Relaxed surfaces of Cu2RhIr (R-3m)

Miller indices refer to the conventional cell with roughly a = 2.7 Å, c = 50.4 Å. A slab's termination, or an adsorbate's site, needn't be the most stable one. Unless it was free, the lattice is the bulk crystal's, which may come from another functional.

A (0001) slab (4 Cu, 2 Ir and 2 Rh atoms), relaxed in RPBE:
8
Lattice="2.7095 0 0 -1.3547 2.3465 0 0 0 29.4784" pbc="T T F"
Cu 0 0 7.209
Cu 1.355 0.782 9.226
Rh 0 1.564 11.393
Ir 0 0 13.618
Ir 1.355 0.782 15.861
Rh 0 1.564 18.086
Cu 0 0 20.253
Cu 1.355 0.782 22.269

A (0001) slab with H added as an adsorbate (16 Cu, 1 H, 8 Ir and 8 Rh atoms), relaxed in RPBE with the first 24 atoms held:
33
Lattice="5.4189 0 0 -2.7095 4.6929 0 0 0 29.4784" pbc="T T F"
Cu 0 0 5.959
Cu 2.709 0 5.959
Cu -1.355 2.346 5.959
Cu 1.355 2.346 5.959
Cu 1.355 0.782 7.976
Cu 4.064 0.782 7.976
Cu 0 3.129 7.976
Cu 2.709 3.129 7.976
Rh 0 1.564 10.143
Rh 2.709 1.564 10.143
Rh -1.355 3.911 10.143
Rh 1.355 3.911 10.143
Ir 0 0 12.368
Ir 2.709 0 12.368
Ir -1.355 2.346 12.368
Ir 1.355 2.346 12.368
Ir 1.355 0.782 14.611
Ir 4.064 0.782 14.611
Ir 0 3.129 14.611
Ir 2.709 3.129 14.611
Rh 0 1.564 16.836
Rh 2.709 1.564 16.836
Rh -1.355 3.911 16.836
Rh 1.355 3.911 16.836
Cu 2.715 0.003 18.986
Cu 5.413 0.003 18.986
Cu 4.064 2.34 18.986
Cu 1.355 2.346 19.061
Cu 4.064 0.782 20.984
Cu 1.354 0.769 21.065
Cu -0.012 3.135 21.065
Cu 2.721 3.135 21.065
H -1.356 3.91 21.913

A (0001) slab with H added as an adsorbate (16 Cu, 1 H, 8 Ir and 8 Rh atoms), relaxed in RPBE with the first 24 atoms held:
33
Lattice="5.4189 0 0 -2.7095 4.6929 0 0 0 29.4784" pbc="T T F"
Cu 0 0 5.959
Cu 2.709 0 5.959
Cu -1.355 2.346 5.959
Cu 1.355 2.346 5.959
Cu 1.355 0.782 7.976
Cu 4.064 0.782 7.976
Cu 0 3.129 7.976
Cu 2.709 3.129 7.976
Rh 0 1.564 10.143
Rh 2.709 1.564 10.143
Rh -1.355 3.911 10.143
Rh 1.355 3.911 10.143
Ir 0 0 12.368
Ir 2.709 0 12.368
Ir -1.355 2.346 12.368
Ir 1.355 2.346 12.368
Ir 1.355 0.782 14.611
Ir 4.064 0.782 14.611
Ir 0 3.129 14.611
Ir 2.709 3.129 14.611
Rh 0 1.564 16.836
Rh 2.709 1.564 16.836
Rh -1.355 3.911 16.836
Rh 1.355 3.911 16.836
Cu 0 0 18.961
Cu 2.709 0.012 19.018
Cu 1.365 2.34 19.018
Cu 4.054 2.34 19.018
Cu 0 3.129 21.004
Cu 1.336 0.771 21.059
Cu 4.083 0.771 21.059
Cu 2.709 3.15 21.059
H 0 0 21.927

A (0001) slab with H added as an adsorbate (16 Cu, 1 H, 8 Ir and 8 Rh atoms), relaxed in RPBE with the first 24 atoms held:
33
Lattice="5.4189 0 0 -2.7095 4.6929 0 0 0 29.4784" pbc="T T F"
Cu 0 0 5.959
Cu 2.709 0 5.959
Cu -1.355 2.346 5.959
Cu 1.355 2.346 5.959
Cu 1.355 0.782 7.976
Cu 4.064 0.782 7.976
Cu 0 3.129 7.976
Cu 2.709 3.129 7.976
Rh 0 1.564 10.143
Rh 2.709 1.564 10.143
Rh -1.355 3.911 10.143
Rh 1.355 3.911 10.143
Ir 0 0 12.368
Ir 2.709 0 12.368
Ir -1.355 2.346 12.368
Ir 1.355 2.346 12.368
Ir 1.355 0.782 14.611
Ir 4.064 0.782 14.611
Ir 0 3.129 14.611
Ir 2.709 3.129 14.611
Rh 0 1.564 16.836
Rh 2.709 1.564 16.836
Rh -1.355 3.911 16.836
Rh 1.355 3.911 16.836
Cu 0.006 0.004 19.004
Cu 2.703 0.004 19.004
Cu -1.355 2.346 19.013
Cu 1.355 2.339 19.004
Cu 4.064 0.779 21.025
Cu 0.003 3.13 21.025
Cu 2.707 3.13 21.025
Cu 1.355 0.782 21.074
H 1.355 0.782 22.599

A (0001) slab with CO added as an adsorbate (1 C, 16 Cu, 8 Ir, 1 O and 8 Rh atoms), relaxed in RPBE with the first 24 atoms held:
34
Lattice="5.4189 0 0 -2.7095 4.6929 0 0 0 29.4784" pbc="T T F"
Cu 0 0 5.959
Cu 2.709 0 5.959
Cu -1.355 2.346 5.959
Cu 1.355 2.346 5.959
Cu 1.355 0.782 7.976
Cu 4.064 0.782 7.976
Cu 0 3.129 7.976
Cu 2.709 3.129 7.976
Rh 0 1.564 10.143
Rh 2.709 1.564 10.143
Rh -1.355 3.911 10.143
Rh 1.355 3.911 10.143
Ir 0 0 12.368
Ir 2.709 0 12.368
Ir -1.355 2.346 12.368
Ir 1.355 2.346 12.368
Ir 1.355 0.782 14.611
Ir 4.064 0.782 14.611
Ir 0 3.129 14.611
Ir 2.709 3.129 14.611
Rh 0 1.564 16.836
Rh 2.709 1.564 16.836
Rh -1.355 3.911 16.836
Rh 1.355 3.911 16.836
Cu 0.026 0.014 19.009
Cu 2.685 0.014 19.009
Cu -1.354 2.346 18.995
Cu 1.355 2.317 19.009
Cu 4.065 0.783 20.982
Cu -0.001 3.127 20.982
Cu 2.711 3.128 20.982
Cu 1.356 0.782 21.148
C 1.365 0.774 23.018
O 1.372 0.769 24.171

A (0001) slab with CO added as an adsorbate (1 C, 16 Cu, 8 Ir, 1 O and 8 Rh atoms), relaxed in RPBE with the first 24 atoms held:
34
Lattice="5.4189 0 0 -2.7095 4.6929 0 0 0 29.4784" pbc="T T F"
Cu 0 0 5.959
Cu 2.709 0 5.959
Cu -1.355 2.346 5.959
Cu 1.355 2.346 5.959
Cu 1.355 0.782 7.976
Cu 4.064 0.782 7.976
Cu 0 3.129 7.976
Cu 2.709 3.129 7.976
Rh 0 1.564 10.143
Rh 2.709 1.564 10.143
Rh -1.355 3.911 10.143
Rh 1.355 3.911 10.143
Ir 0 0 12.368
Ir 2.709 0 12.368
Ir -1.355 2.346 12.368
Ir 1.355 2.346 12.368
Ir 1.355 0.782 14.611
Ir 4.064 0.782 14.611
Ir 0 3.129 14.611
Ir 2.709 3.129 14.611
Rh 0 1.564 16.836
Rh 2.709 1.564 16.836
Rh -1.355 3.911 16.836
Rh 1.355 3.911 16.836
Cu 0 0.006 18.987
Cu -1.35 2.343 18.987
Cu 1.35 2.343 18.987
Cu 2.709 0 19.062
Cu 2.709 3.129 20.971
Cu 1.342 0.79 21.081
Cu 4.077 0.79 21.081
Cu 0 3.114 21.081
C 0 1.564 22.469
O 0 1.564 23.649

A (0001) slab with CO added as an adsorbate (1 C, 16 Cu, 8 Ir, 1 O and 8 Rh atoms), relaxed in RPBE with the first 24 atoms held:
34
Lattice="5.4189 0 0 -2.7095 4.6929 0 0 0 29.4784" pbc="T T F"
Cu 0 0 5.959
Cu 2.709 0 5.959
Cu -1.355 2.346 5.959
Cu 1.355 2.346 5.959
Cu 1.355 0.782 7.976
Cu 4.064 0.782 7.976
Cu 0 3.129 7.976
Cu 2.709 3.129 7.976
Rh 0 1.564 10.143
Rh 2.709 1.564 10.143
Rh -1.355 3.911 10.143
Rh 1.355 3.911 10.143
Ir 0 0 12.368
Ir 2.709 0 12.368
Ir -1.355 2.346 12.368
Ir 1.355 2.346 12.368
Ir 1.355 0.782 14.611
Ir 4.064 0.782 14.611
Ir 0 3.129 14.611
Ir 2.709 3.129 14.611
Rh 0 1.564 16.836
Rh 2.709 1.564 16.836
Rh -1.355 3.911 16.836
Rh 1.355 3.911 16.836
Cu 2.709 0.01 19.024
Cu 1.367 2.335 19.023
Cu 4.052 2.335 19.023
Cu 2.709 4.69 18.958
Cu 0 3.121 20.994
Cu 1.345 0.77 21.076
Cu 4.074 0.77 21.076
Cu 2.709 3.13 21.075
C 2.709 4.677 22.461
O 2.709 4.682 23.641
